Relaxed point defects in HgCdTeS (R3m)

Each is one defect in a periodic cell, named by the atoms that it adds and removes. Nearby atoms may have rearranged, and its site needn't be the most stable one. Unless it was free, the lattice is the bulk crystal's, which may come from another functional.

One interstitial Cd atom (Cd13Hg12S12Te12), loosely relaxed in HSE06:
49
Lattice="-8.7535 2.5269 -7.1701 -2.1884 -8.8442 -7.1701 -10.9419 1.2635 7.1701" pbc="T T T"
S -10.951 -6.321 -11.755
Cd -10.994 -3.825 -11.081
Te -4.254 -7.784 -8.355
Te -15.302 -3.896 -8.264
Te -6.536 -3.773 -8.303
Te -10.806 -3.737 -8.257
Te -8.853 0.207 -8.349
Hg -4.484 -5.394 -7.16
Hg -13.015 -4.927 -7.15
Hg -10.971 -1.191 -7.217
Hg -17.479 -5.154 -7.082
Hg -21.638 -4.907 -7.057
Hg -6.898 -1.185 -7.15
Hg -8.695 -5.015 -7.008
S -15.403 -1.312 -4.699
S -11.06 -1.25 -4.667
S -13.176 2.421 -4.66
S -4.456 -5.32 -4.59
S -17.522 -5.095 -4.563
S -13.086 -5.015 -4.618
S -19.74 -1.254 -4.557
S -6.84 -1.194 -4.581
S -8.756 -5.053 -4.506
Cd -15.258 -6.298 -4.031
Cd -17.565 -2.56 -3.987
Cd -4.469 -2.572 -3.958
Cd -13.223 -2.504 -3.996
Cd -15.344 1.17 -3.992
Cd -10.977 1.242 -4.033
Cd -6.617 -6.477 -3.922
Cd -10.955 -6.326 -3.943
Cd -8.926 -2.489 -3.917
Cd -6.622 1.241 -3.907
Te -4.454 -2.574 -1.172
Te -13.178 -2.508 -1.154
Te -15.318 1.209 -1.151
Te -10.667 1.412 -1.222
Te -10.785 -6.221 -1.1
Te -8.827 -2.46 -1.09
Te -6.445 1.358 -1.085
Hg -6.687 -3.867 -0.119
Hg -12.777 0.196 -0.13
Hg -4.333 -0.072 -0.038
Hg -8.569 0.034 0.025
Hg -11.007 -3.706 0.094
Cd -15.248 -1.232 0.528
S -12.947 0.106 2.449
S -8.696 0.019 2.555
Cd -10.896 -1.218 3.144

Te in place of one Cd atom (Cd11Hg12S12Te13, charge +2), relaxed in r2SCAN+rVV10:
48
Lattice="-8.7535 2.5269 -7.1701 -2.1884 -8.8442 -7.1701 -10.9419 1.2635 7.1701" pbc="T T T"
S -10.91 -6.302 -11.872
Cd -10.91 -3.834 -11.112
Te -4.391 -7.52 -8.346
Te -10.911 -3.792 -8.271
Te -6.589 -3.814 -8.331
Te -15.317 -3.7 -8.284
Te -8.702 -0.033 -8.338
Hg -13.15 -5.08 -7.278
Hg -17.357 -5.162 -7.213
Hg -10.925 -1.256 -7.18
Hg -8.764 -5.062 -7.087
Hg -4.488 -5.057 -7.073
Hg -6.63 -1.379 -7.074
Hg -15.183 -1.204 -7.085
S -17.56 -5.009 -4.687
S -19.682 -1.329 -4.668
S -13.275 -5.05 -4.628
S -4.299 -5.048 -4.572
S -8.545 -4.944 -4.576
S -15.269 -1.239 -4.571
S -10.881 -1.238 -4.628
S -6.521 -1.209 -4.574
S -13.073 2.556 -4.626
Te -11.09 -6.396 -4.069
Cd -15.494 -6.398 -3.984
Cd -6.457 -6.321 -3.955
Cd -17.466 -2.507 -3.986
Cd -4.373 -2.528 -3.981
Cd -13.052 -2.432 -3.963
Cd -8.7 -2.449 -3.953
Cd -15.197 1.278 -3.962
Cd -10.89 1.286 -3.983
Cd -6.58 1.305 -3.952
Te -10.936 -6.291 -1.355
Te -13.212 -2.598 -1.163
Te -4.315 -2.488 -1.151
Te -15.438 1.229 -1.165
Te -8.666 -2.601 -1.114
Te -10.989 1.227 -1.145
Te -6.568 1.289 -1.108
Hg -0.145 -0.076 -0.069
Hg -13.236 -0.045 -0.103
Hg -8.783 -0.036 -0.105
Hg -10.964 -3.571 -0.012
Hg -4.378 0.016 -0.008
S -8.818 -0.137 2.54
S -13.159 -0.018 2.473
Cd -11.092 -1.367 3.196

Te in place of one Cd atom (Cd11Hg12S12Te13), loosely relaxed in r2SCAN+rVV10:
48
Lattice="-8.7535 2.5269 -7.1701 -2.1884 -8.8442 -7.1701 -10.9419 1.2635 7.1701" pbc="T T T"
S -10.932 -6.341 -11.878
Cd -10.888 -3.861 -11.104
Te -4.451 -7.453 -8.293
Te -15.331 -3.901 -8.259
Te -11.039 -3.848 -8.256
Te -6.554 -3.778 -8.329
Te -8.639 -0.179 -8.32
Hg -8.783 -4.981 -7.156
Hg -17.737 -4.896 -7.162
Hg -15.204 -1.37 -7.221
Hg -10.894 -1.314 -7.158
Hg -4.351 -4.952 -7.084
Hg -13.185 -5.078 -6.86
S -19.737 -1.382 -4.825
S -15.332 -1.251 -4.667
S -17.622 -4.983 -4.618
S -4.241 -5.009 -4.555
S -8.297 -4.746 -4.628
S -11 -1.245 -4.596
S -6.519 -1.159 -4.576
S -13.067 2.525 -4.587
S -13.264 -5.019 -4.413
Te -10 -6.746 -4.053
Cd -15.432 -6.233 -4.002
Cd -17.528 -2.453 -4.002
Cd -13.217 -2.539 -3.98
Cd -8.761 -2.303 -3.957
Cd -6.368 -6.337 -3.907
Cd -4.401 -2.497 -3.918
Cd -15.244 1.211 -3.922
Cd -10.924 1.253 -3.94
Cd -6.603 1.315 -3.839
Te -11.082 -6.415 -1.504
Te -8.653 -2.58 -1.153
Te -4.307 -2.492 -1.09
Te -13.164 -2.398 -1.127
Te -10.862 1.344 -1.103
Te -15.23 1.361 -1.091
Te -6.667 1.266 -0.984
Hg -10.962 -3.802 -0.296
Hg -0.408 -0.276 -0.067
Hg -4.417 0.034 0.025
Hg -8.883 -0.138 0.119
Hg -17.288 -0.035 0.056
Hg -13.031 0.111 0.072
S -8.855 -0.412 2.635
S -13.179 0.049 2.62
Cd -11.16 -1.449 3.175

Te in place of one Cd atom (Cd11Hg12S12Te13), loosely relaxed in HSE06:
48
Lattice="-8.7535 2.5269 -7.1701 -2.1884 -8.8442 -7.1701 -10.9419 1.2635 7.1701" pbc="T T T"
S -10.951 -6.341 -11.863
Cd -10.895 -3.847 -11.117
Te -4.439 -7.471 -8.285
Te -15.337 -3.889 -8.25
Te -11.025 -3.848 -8.257
Te -6.549 -3.776 -8.312
Te -8.652 -0.162 -8.315
Hg -8.769 -4.988 -7.166
Hg -17.729 -4.912 -7.168
Hg -15.207 -1.365 -7.219
Hg -10.899 -1.322 -7.17
Hg -13.192 -5.07 -6.898
S -19.733 -1.363 -4.809
S -15.335 -1.257 -4.667
S -17.623 -4.991 -4.632
S -4.273 -5.013 -4.577
S -8.353 -4.808 -4.622
S -10.975 -1.248 -4.608
S -6.513 -1.183 -4.593
S -13.082 2.528 -4.597
S -13.307 -4.986 -4.461
Te -10.031 -6.744 -4.045
Cd -15.432 -6.227 -3.984
Cd -17.527 -2.459 -3.994
Cd -13.219 -2.528 -3.96
Cd -6.382 -6.341 -3.881
Cd -4.381 -2.496 -3.894
Cd -8.747 -2.339 -3.943
Cd -15.241 1.197 -3.907
Cd -10.939 1.254 -3.918
Cd -6.602 1.31 -3.86
Te -11.057 -6.403 -1.468
Te -8.654 -2.577 -1.138
Te -4.309 -2.487 -1.075
Te -13.158 -2.41 -1.124
Te -10.863 1.332 -1.072
Te -15.239 1.355 -1.092
Te -6.659 1.275 -1.011
Hg -10.959 -3.801 -0.285
Hg -0.372 -0.258 -0.057
Hg -17.308 -0.022 0.044
Hg -4.428 0.049 0.018
Hg -15.288 -3.703 0.069
Hg -8.855 -0.137 0.106
Hg -13.055 0.101 0.054
S -8.814 -0.37 2.619
S -13.163 0.044 2.597
Cd -11.115 -1.425 3.182

Te in place of one Cd atom (Cd11Hg12S12Te13, charge +2), loosely relaxed in HSE06:
48
Lattice="-8.7535 2.5269 -7.1701 -2.1884 -8.8442 -7.1701 -10.9419 1.2635 7.1701" pbc="T T T"
S -10.913 -6.303 -11.875
Cd -10.91 -3.829 -11.107
Te -4.402 -7.512 -8.333
Te -10.913 -3.796 -8.265
Te -6.593 -3.817 -8.317
Te -15.318 -3.698 -8.265
Te -8.699 -0.048 -8.327
Hg -13.152 -5.078 -7.3
Hg -17.354 -5.172 -7.223
Hg -10.921 -1.259 -7.188
Hg -8.763 -5.062 -7.092
Hg -4.485 -5.051 -7.08
Hg -6.622 -1.377 -7.082
Hg -15.179 -1.199 -7.088
S -17.55 -5.015 -4.7
S -19.68 -1.319 -4.682
S -13.202 -5.129 -4.615
S -4.306 -5.05 -4.586
S -8.548 -4.942 -4.58
S -15.264 -1.239 -4.578
S -10.885 -1.247 -4.633
S -6.524 -1.213 -4.588
S -13.084 2.559 -4.633
Te -11.012 -6.358 -4.146
Cd -15.496 -6.411 -3.961
Cd -17.466 -2.51 -3.978
Cd -4.38 -2.533 -3.96
Cd -10.9 1.282 -3.973
Cd -6.459 -6.321 -3.93
Cd -13.049 -2.448 -3.942
Cd -8.699 -2.444 -3.93
Cd -15.211 1.288 -3.946
Cd -6.577 1.304 -3.947
Te -10.97 -6.315 -1.419
Te -13.217 -2.592 -1.154
Te -15.432 1.221 -1.157
Te -8.662 -2.594 -1.096
Te -4.315 -2.487 -1.133
Te -10.988 1.227 -1.141
Te -6.569 1.292 -1.104
Hg -0.186 -0.1 -0.059
Hg -13.222 -0.041 -0.106
Hg -8.781 -0.031 -0.125
Hg -10.965 -3.563 -0.021
Hg -4.38 0.024 -0.016
S -13.17 -0.024 2.467
S -8.851 -0.039 2.551
Cd -11.105 -1.363 3.216

One Cd vacancy (Cd11Hg12S12Te12, charge -2), relaxed in r2SCAN+rVV10:
47
Lattice="-8.7535 2.5269 -7.1701 -2.1884 -8.8442 -7.1701 -10.9419 1.2635 7.1701" pbc="T T T"
S -10.954 -6.327 -11.797
Cd -10.927 -3.803 -11.111
Te -4.352 -7.653 -8.266
Te -15.313 -3.874 -8.322
Te -10.979 -3.849 -8.271
Te -6.622 -3.793 -8.318
Te -8.807 0.052 -8.27
Hg -17.699 -4.947 -7.193
Hg -10.97 -1.309 -7.169
Hg -13.197 -5.08 -6.979
Hg -8.807 -5.05 -7.001
S -4.302 -5.03 -4.67
S -19.707 -1.317 -4.69
S -15.332 -1.259 -4.69
S -6.51 -1.205 -4.656
S -17.551 -5.041 -4.631
S -10.945 -1.275 -4.603
S -13.131 2.535 -4.581
S -13.188 -5.034 -4.508
S -8.641 -4.981 -4.535
Cd -15.329 -6.265 -3.963
Cd -6.516 -6.24 -4.005
Cd -13.192 -2.558 -3.99
Cd -17.5 -2.508 -3.984
Cd -8.676 -2.514 -3.992
Cd -4.348 -2.508 -3.985
Cd -15.367 1.235 -3.953
Cd -10.97 1.237 -3.956
Cd -6.584 1.278 -3.919
Te -10.914 -6.337 -1.549
Te -4.414 -2.551 -1.133
Te -13.1 -2.502 -1.13
Te -8.832 -2.423 -1.144
Te -15.239 1.295 -1.096
Te -10.854 1.289 -1.109
Te -6.581 1.287 -1.076
Hg -10.948 -4.009 -0.122
Hg -15.336 -3.806 -0.107
Hg -6.705 -3.848 -0.12
Hg -17.505 0.041 -0.091
Hg -12.896 -7.44 -0.012
Hg -13.051 0.012 0.034
Hg -4.401 -0.028 0.032
Hg -8.731 0.016 0.24
S -13.094 0.008 2.593
S -8.762 -0.059 2.702
Cd -10.889 -1.336 3.206

One Cd vacancy (Cd11Hg12S12Te12, charge +2), loosely relaxed in r2SCAN+rVV10:
47
Lattice="-8.7535 2.5269 -7.1701 -2.1884 -8.8442 -7.1701 -10.9419 1.2635 7.1701" pbc="T T T"
S -10.928 -6.309 -11.641
Cd -10.951 -3.778 -11.05
Te -4.227 -7.458 -8.294
Te -6.586 -3.808 -8.34
Te -15.555 -3.58 -8.328
Te -8.568 0.082 -8.293
Te -11.013 -3.743 -8.239
Hg -13.375 -4.949 -7.37
Hg -8.827 -5.101 -7.298
Hg -10.792 -1.198 -7.202
Hg -17.184 -5.283 -6.967
Hg -4.492 -4.982 -7.027
Hg -6.569 -1.411 -7.029
Hg -15.073 -1.118 -6.989
Hg -9.08 2.346 -6.897
S -13.283 -5.044 -4.731
S -8.615 -4.976 -4.726
S -10.91 -1.239 -4.627
S -13.089 2.54 -4.625
S -4.366 -5.054 -4.533
S -17.514 -5.036 -4.52
S -19.684 -1.274 -4.514
S -6.561 -1.255 -4.535
S -15.241 -1.216 -4.505
Te -10.981 -6.339 -4.45
Cd -6.547 -6.346 -3.986
Cd -17.43 -2.481 -3.991
Cd -13.038 -2.534 -3.981
Cd -8.769 -2.5 -3.986
Cd -15.276 1.351 -3.975
Cd -15.363 -6.423 -3.928
Cd -4.385 -2.531 -3.949
Cd -6.558 1.249 -3.883
Cd -10.979 1.237 -3.85
Te -8.699 -2.848 -1.159
Te -13.184 -2.62 -1.151
Te -4.257 -2.46 -1.126
Te -6.572 1.171 -1.071
Te -15.438 1.265 -1.146
Te -10.91 1.282 -1.056
Hg -8.795 -0.278 -0.196
Hg -13.165 -0.011 -0.15
Hg -4.258 0.094 -0.029
Hg -10.987 -3.392 0.211
S -8.82 -0.133 2.441
S -13.18 -0.026 2.471
Cd -11.058 -1.244 3.245

One Cd vacancy (Cd11Hg12S12Te12, charge +1, atomic moments summing to 0.6 μB), loosely relaxed in r2SCAN+rVV10:
47
Lattice="-8.7535 2.5269 -7.1701 -2.1884 -8.8442 -7.1701 -10.9419 1.2635 7.1701" pbc="T T T"
S -10.983 -6.342 -11.669
Cd -10.982 -3.823 -11.042
Te -6.575 -3.805 -8.365
Te -4.27 -7.455 -8.299
Te -15.517 -3.625 -8.346
Te -8.591 0.041 -8.297
Te -11.124 -3.742 -8.23
Hg -8.895 -5.127 -7.51
Hg -10.794 -1.217 -7.17
Hg -13.426 -4.989 -7.112
Hg -4.434 -4.949 -7.071
Hg -6.514 -1.382 -7.075
Hg -17.22 -5.263 -6.997
Hg -15.111 -1.142 -7.037
Hg -9.126 2.321 -6.94
S -8.312 -4.783 -4.908
S -13.332 -5.07 -4.607
S -17.604 -5.023 -4.556
S -4.335 -5.04 -4.564
S -10.967 -1.262 -4.606
S -6.542 -1.231 -4.567
S -13.139 2.522 -4.604
S -19.728 -1.352 -4.544
S -15.267 -1.225 -4.548
Te -10.351 -6.171 -4.335
Cd -15.414 -6.36 -3.97
Cd -6.485 -6.359 -3.995
Cd -13.124 -2.62 -4.021
Cd -17.439 -2.479 -4.008
Cd -8.766 -2.418 -3.988
Cd -15.384 1.333 -4.015
Cd -4.394 -2.529 -3.932
Cd -11.038 1.209 -3.851
Cd -6.606 1.247 -3.873
Te -8.722 -2.812 -1.178
Te -13.164 -2.534 -1.159
Te -15.365 1.25 -1.157
Te -4.26 -2.455 -1.109
Te -6.622 1.09 -1.063
Te -10.852 1.325 -1.063
Hg -13.071 0.051 -0.063
Hg -8.862 -0.303 0.012
Hg -4.274 0.111 0.003
Hg -10.997 -3.426 0.187
S -8.887 -0.214 2.534
S -13.197 -0.019 2.523
Cd -11.068 -1.313 3.212

One Cd vacancy (Cd11Hg12S12Te12, charge -2), relaxed in HSE06:
47
Lattice="-8.7535 2.5269 -7.1701 -2.1884 -8.8442 -7.1701 -10.9419 1.2635 7.1701" pbc="T T T"
S -10.933 -6.317 -11.812
Cd -10.929 -3.794 -11.108
Te -4.353 -7.641 -8.267
Te -15.312 -3.859 -8.302
Te -10.977 -3.842 -8.268
Te -6.62 -3.79 -8.307
Te -8.792 0.042 -8.271
Hg -17.69 -4.958 -7.21
Hg -10.971 -1.301 -7.181
Hg -13.198 -5.076 -6.986
Hg -8.805 -5.051 -7.011
S -17.548 -5.035 -4.65
S -4.312 -5.028 -4.674
S -19.701 -1.316 -4.696
S -15.336 -1.265 -4.689
S -6.512 -1.214 -4.662
S -8.606 -4.961 -4.553
S -10.944 -1.267 -4.617
S -13.125 2.531 -4.599
S -13.215 -5.015 -4.523
Cd -15.334 -6.265 -3.951
Cd -6.514 -6.249 -3.979
Cd -13.192 -2.55 -3.975
Cd -17.501 -2.511 -3.965
Cd -8.679 -2.508 -3.97
Cd -4.347 -2.508 -3.973
Cd -10.959 1.244 -3.956
Cd -15.359 1.227 -3.942
Cd -6.573 1.272 -3.915
Te -10.929 -6.337 -1.492
Te -4.418 -2.55 -1.132
Te -13.113 -2.503 -1.126
Te -8.815 -2.431 -1.126
Te -15.259 1.283 -1.099
Te -10.859 1.282 -1.101
Te -6.587 1.281 -1.075
Hg -10.95 -3.987 -0.122
Hg -15.339 -3.801 -0.113
Hg -6.697 -3.844 -0.121
Hg -17.504 0.033 -0.098
Hg -12.92 -7.46 -0.027
Hg -13.066 0.009 0.025
Hg -4.4 -0.027 0.015
Hg -8.735 0.008 0.226
S -13.096 0.009 2.58
S -8.757 -0.097 2.679
Cd -10.894 -1.336 3.216

One Cd vacancy (Cd11Hg12S12Te12, charge -1, atomic moments summing to 0.7 μB), relaxed in HSE06:
47
Lattice="-8.7535 2.5269 -7.1701 -2.1884 -8.8442 -7.1701 -10.9419 1.2635 7.1701" pbc="T T T"
S -10.936 -6.321 -11.798
Cd -10.93 -3.8 -11.108
Te -4.352 -7.646 -8.26
Te -15.294 -3.871 -8.298
Te -10.966 -3.835 -8.258
Te -6.611 -3.789 -8.303
Te -8.799 0.038 -8.268
Hg -21.688 -4.951 -7.175
Hg -17.696 -4.962 -7.198
Hg -10.987 -1.305 -7.152
Hg -13.177 -5.088 -6.958
Hg -8.804 -5.065 -6.993
S -4.306 -5.033 -4.669
S -19.704 -1.317 -4.684
S -15.333 -1.269 -4.688
S -6.509 -1.208 -4.657
S -17.542 -5.041 -4.644
S -10.94 -1.264 -4.605
S -13.123 2.531 -4.594
S -13.196 -5.02 -4.505
S -8.614 -4.969 -4.543
Cd -15.324 -6.259 -3.957
Cd -6.513 -6.248 -3.99
Cd -13.189 -2.552 -3.979
Cd -17.5 -2.516 -3.975
Cd -8.673 -2.511 -3.984
Cd -4.345 -2.512 -3.98
Cd -15.36 1.228 -3.961
Cd -10.96 1.247 -3.95
Cd -6.567 1.277 -3.916
Te -10.925 -6.33 -1.493
Te -13.102 -2.493 -1.115
Te -8.82 -2.45 -1.128
Te -4.412 -2.544 -1.12
Te -15.252 1.291 -1.098
Te -10.869 1.29 -1.092
Te -6.594 1.278 -1.071
Hg -10.974 -4 -0.094
Hg -6.701 -3.857 -0.107
Hg -15.337 -3.809 -0.095
Hg -17.511 0.033 -0.075
Hg -13.08 0.014 0.049
Hg -4.418 -0.02 0.031
Hg -8.765 -0.006 0.231
S -13.097 0.009 2.591
S -8.756 -0.086 2.68
Cd -10.887 -1.333 3.2

One Cd vacancy (Cd11Hg12S12Te12), relaxed in HSE06:
47
Lattice="-8.7535 2.5269 -7.1701 -2.1884 -8.8442 -7.1701 -10.9419 1.2635 7.1701" pbc="T T T"
S -10.837 -6.313 -12.016
Cd -10.868 -3.838 -11.216
Te -10.858 -3.697 -8.362
Te -6.703 -3.811 -8.287
Te -15.544 -3.598 -8.334
Te -8.788 0.066 -8.326
Te -4.528 -7.616 -8.036
Hg -13.223 -4.981 -8.042
Hg -4.472 -4.996 -7.199
Hg -6.744 -1.328 -7.121
Hg -10.958 -1.182 -7.113
Hg -8.888 -5.161 -7.012
Hg -17.128 -5.305 -6.918
S -19.644 -1.414 -4.854
S -8.646 -4.977 -4.582
S -4.305 -5.047 -4.604
S -10.861 -1.291 -4.588
S -6.47 -1.214 -4.602
S -17.409 -5.063 -4.478
S -15.208 -1.316 -4.518
S -13.092 2.527 -4.542
Cd -6.548 -6.25 -4.085
Cd -10.838 1.257 -4.069
Cd -8.604 -2.541 -3.951
Cd -4.311 -2.532 -3.968
Cd -15.308 1.253 -3.951
S -12.915 -5.183 -3.873
Cd -17.469 -2.483 -3.929
Cd -6.558 1.293 -3.945
Cd -13.009 -2.524 -3.715
Cd -15.266 -6.394 -3.621
Te -11.332 -6.04 -2.24
Te -10.916 1.179 -1.183
Te -8.809 -2.546 -1.112
Te -4.409 -2.542 -1.109
Te -6.702 1.24 -1.108
Te -15.46 1.263 -1.096
Te -13.208 -2.348 -0.941
Hg -12.951 -7.36 -0.332
Hg -11.077 -3.989 -0.299
Hg -4.622 -0.076 0.104
Hg -13.194 0.232 0.124
Hg -6.619 -3.639 0.158
Hg -8.828 -0.089 0.205
S -8.749 -0.165 2.649
S -13.055 0.006 2.637
Cd -10.859 -1.467 3.156

One Cd vacancy (Cd11Hg12S12Te12, charge +2), relaxed in HSE06:
47
Lattice="-8.7535 2.5269 -7.1701 -2.1884 -8.8442 -7.1701 -10.9419 1.2635 7.1701" pbc="T T T"
S -10.921 -6.305 -11.666
Cd -10.953 -3.776 -11.036
Te -4.24 -7.468 -8.287
Te -6.598 -3.816 -8.317
Te -15.537 -3.588 -8.313
Te -8.583 0.074 -8.286
Te -11.017 -3.737 -8.23
Hg -13.361 -4.957 -7.367
Hg -8.849 -5.114 -7.289
Hg -10.798 -1.195 -7.203
Hg -17.193 -5.282 -6.984
Hg -4.491 -4.985 -7.04
Hg -6.574 -1.408 -7.041
Hg -15.08 -1.122 -7.006
Hg -9.067 2.355 -6.918
S -13.244 -5.06 -4.73
S -8.649 -4.997 -4.717
S -10.903 -1.243 -4.631
S -13.091 2.547 -4.629
Te -10.982 -6.342 -4.487
S -4.371 -5.053 -4.549
S -17.511 -5.038 -4.541
S -19.684 -1.271 -4.536
S -6.563 -1.261 -4.55
S -15.241 -1.217 -4.525
Cd -6.56 -6.339 -3.972
Cd -17.43 -2.482 -3.971
Cd -13.034 -2.539 -3.971
Cd -8.769 -2.516 -3.971
Cd -15.279 1.354 -3.966
Cd -15.351 -6.417 -3.925
Cd -4.383 -2.53 -3.937
Cd -6.557 1.245 -3.87
Cd -10.978 1.239 -3.848
Te -8.692 -2.825 -1.142
Te -13.191 -2.602 -1.14
Te -4.259 -2.458 -1.115
Te -6.567 1.166 -1.063
Te -15.429 1.253 -1.138
Te -10.913 1.28 -1.058
Hg -8.794 -0.258 -0.193
Hg -13.161 -0.007 -0.149
Hg -4.258 0.09 -0.03
Hg -10.99 -3.401 0.193
S -8.816 -0.094 2.442
S -13.174 -0.023 2.472
Cd -11.048 -1.238 3.247

One Cd vacancy (Cd11Hg12S12Te12, charge +1, atomic moments summing to 0.6 μB), relaxed in HSE06:
47
Lattice="-8.7535 2.5269 -7.1701 -2.1884 -8.8442 -7.1701 -10.9419 1.2635 7.1701" pbc="T T T"
S -10.974 -6.334 -11.688
Cd -10.979 -3.815 -11.033
Te -4.286 -7.461 -8.292
Te -6.582 -3.808 -8.35
Te -15.498 -3.641 -8.327
Te -8.604 0.036 -8.288
Te -11.12 -3.744 -8.226
Hg -8.897 -5.125 -7.506
Hg -10.804 -1.218 -7.179
Hg -13.404 -5 -7.1
Hg -4.436 -4.955 -7.081
Hg -6.524 -1.381 -7.084
Hg -15.123 -1.153 -7.061
Hg -17.237 -5.263 -7.015
Hg -9.118 2.33 -6.954
S -8.355 -4.809 -4.877
S -17.596 -5.025 -4.575
S -13.321 -5.044 -4.61
S -4.337 -5.036 -4.578
S -19.726 -1.341 -4.564
S -10.961 -1.259 -4.616
S -15.276 -1.228 -4.572
S -6.544 -1.237 -4.58
S -13.137 2.531 -4.615
Te -10.325 -6.233 -4.371
Cd -6.485 -6.354 -3.972
Cd -15.387 -6.346 -3.966
Cd -13.127 -2.609 -4.009
Cd -17.441 -2.48 -3.996
Cd -8.767 -2.419 -3.965
Cd -15.376 1.324 -3.999
Cd -4.386 -2.523 -3.923
Cd -6.599 1.247 -3.866
Cd -11.035 1.215 -3.844
Te -8.723 -2.788 -1.158
Te -13.175 -2.529 -1.15
Te -4.267 -2.455 -1.102
Te -6.627 1.098 -1.057
Te -15.369 1.241 -1.147
Te -10.866 1.321 -1.059
Hg -13.084 0.046 -0.07
Hg -8.865 -0.279 0.015
Hg -4.283 0.107 -0.008
Hg -11.006 -3.434 0.17
S -8.864 -0.22 2.527
S -13.186 -0.01 2.518
Cd -11.053 -1.298 3.22

One Hg vacancy (Cd12Hg11S12Te12, charge -2), relaxed in r2SCAN+rVV10:
47
Lattice="-8.7535 2.5269 -7.1701 -2.1884 -8.8442 -7.1701 -10.9419 1.2635 7.1701" pbc="T T T"
S -10.925 -6.307 -11.933
Cd -10.948 -3.889 -11.172
Te -15.345 -3.845 -8.298
Te -6.565 -3.786 -8.26
Te -10.949 -3.686 -8.296
Te -3.925 -7.852 -8.177
Te -8.765 0.527 -8.181
Hg -4.431 -5.296 -7.331
Hg -6.812 -1.188 -7.324
Hg -10.775 -1.09 -7.289
Hg -8.824 -5.094 -7.219
Hg -17.661 -5.002 -7.231
Hg -13.107 -5.03 -7.112
S -4.365 -5.073 -4.686
S -10.932 -1.229 -4.662
S -6.577 -1.244 -4.684
S -13.097 2.519 -4.661
S -17.497 -5.063 -4.608
S -13.118 -5.048 -4.564
S -8.742 -5.048 -4.618
S -19.699 -1.251 -4.606
S -15.323 -1.267 -4.623
Cd -6.535 -6.329 -3.991
Cd -13.101 -2.505 -3.955
Cd -8.75 -2.496 -3.991
Cd -4.411 -2.548 -4.01
Cd -15.288 1.277 -3.956
Cd -10.835 1.325 -4.003
Cd -6.653 1.309 -4.003
Cd -17.531 -2.542 -3.943
Cd -15.358 -6.311 -3.775
Cd -10.892 -6.289 -3.771
Te -4.418 -2.543 -1.153
Te -13.15 -2.516 -1.113
Te -8.821 -2.525 -1.129
Te -15.328 1.241 -1.114
Te -6.479 1.208 -1.127
Te -10.905 1.288 -1.121
Te -11.247 -6.496 -0.994
Hg -10.98 -3.956 -0.056
Hg -4.144 0.067 -0.115
Hg -6.622 -3.822 -0.034
Hg -13.125 0.009 0.03
Hg -8.724 0.006 0.051
S -13.135 -0.002 2.584
S -8.744 0.008 2.602
Cd -10.956 -1.299 3.391

One Hg vacancy (Cd12Hg11S12Te12), relaxed in r2SCAN+rVV10:
47
Lattice="-8.7535 2.5269 -7.1701 -2.1884 -8.8442 -7.1701 -10.9419 1.2635 7.1701" pbc="T T T"
S -10.896 -6.288 -11.949
Cd -10.947 -3.884 -11.167
Te -15.426 -3.797 -8.282
Te -10.953 -3.654 -8.291
Te -3.863 -7.824 -8.188
Te -6.573 -3.787 -8.247
Te -8.711 0.577 -8.189
Hg -4.471 -5.306 -7.291
Hg -6.834 -1.207 -7.292
Hg -17.698 -5.085 -7.172
Hg -8.865 -5.121 -7.214
Hg -13.16 -5.027 -7.167
Hg -10.768 -1.099 -7.216
Hg -15.313 -1.26 -7.149
S -4.374 -5.074 -4.67
S -6.583 -1.248 -4.671
S -17.495 -5.055 -4.591
S -8.777 -5.068 -4.62
S -13.124 -5.031 -4.609
S -19.693 -1.249 -4.592
S -15.293 -1.249 -4.602
S -10.899 -1.21 -4.636
S -13.065 2.539 -4.638
Cd -4.408 -2.543 -4.058
Cd -6.551 -6.308 -3.995
Cd -13.073 -2.501 -3.971
Cd -8.739 -2.52 -3.994
Cd -15.268 1.301 -3.976
Cd -10.795 1.35 -4.008
Cd -6.65 1.31 -3.999
Cd -10.948 -6.321 -3.899
Cd -17.512 -2.528 -3.941
Cd -15.329 -6.3 -3.813
Te -4.338 -2.497 -1.162
Te -8.821 -2.627 -1.111
Te -13.175 -2.524 -1.118
Te -15.335 1.22 -1.122
Te -6.457 1.184 -1.123
Te -10.907 1.285 -1.129
Te -11.305 -6.542 -1.034
Hg -11.071 -3.957 0
Hg -8.749 -0.048 -0.003
Hg -4.146 0.084 -0.049
Hg -13.117 0.007 0.052
S -13.13 0.003 2.59
S -8.731 -0.006 2.555
Cd -10.933 -1.274 3.35

One Hg vacancy (Cd12Hg11S12Te12, charge -1, atomic moments summing to 0.7 μB), relaxed in r2SCAN+rVV10:
47
Lattice="-8.7535 2.5269 -7.1701 -2.1884 -8.8442 -7.1701 -10.9419 1.2635 7.1701" pbc="T T T"
S -10.914 -6.29 -11.945
Cd -10.96 -3.879 -11.172
Te -15.399 -3.821 -8.297
Te -6.588 -3.796 -8.26
Te -10.961 -3.651 -8.296
Te -3.892 -7.828 -8.188
Te -8.739 0.574 -8.189
Hg -4.458 -5.29 -7.325
Hg -6.838 -1.205 -7.334
Hg -10.765 -1.077 -7.255
Hg -17.681 -5.074 -7.205
Hg -8.866 -5.119 -7.231
Hg -13.137 -5.014 -7.135
S -4.378 -5.068 -4.687
S -10.919 -1.213 -4.654
S -6.589 -1.243 -4.693
S -13.084 2.532 -4.659
S -17.504 -5.059 -4.605
S -8.77 -5.058 -4.629
S -13.13 -5.033 -4.585
S -15.314 -1.257 -4.616
S -19.703 -1.242 -4.596
Cd -6.549 -6.316 -4.005
Cd -13.089 -2.496 -3.965
Cd -8.748 -2.507 -4.005
Cd -4.422 -2.54 -4.042
Cd -15.275 1.289 -3.969
Cd -10.818 1.345 -4.01
Cd -6.66 1.307 -4.005
Cd -10.93 -6.306 -3.855
Cd -17.529 -2.535 -3.944
Cd -15.355 -6.302 -3.792
Te -4.383 -2.523 -1.163
Te -8.827 -2.584 -1.128
Te -13.176 -2.497 -1.12
Te -15.335 1.215 -1.123
Te -6.469 1.181 -1.13
Te -10.895 1.301 -1.128
Te -11.25 -6.487 -1.026
Hg -4.139 0.072 -0.094
Hg -11.054 -3.919 -0.019
Hg -6.601 -3.81 -0.008
Hg -13.103 0.032 0.047
Hg -8.74 -0.028 0.027
S -13.142 0.006 2.59
S -8.742 -0.001 2.58
Cd -10.955 -1.28 3.375
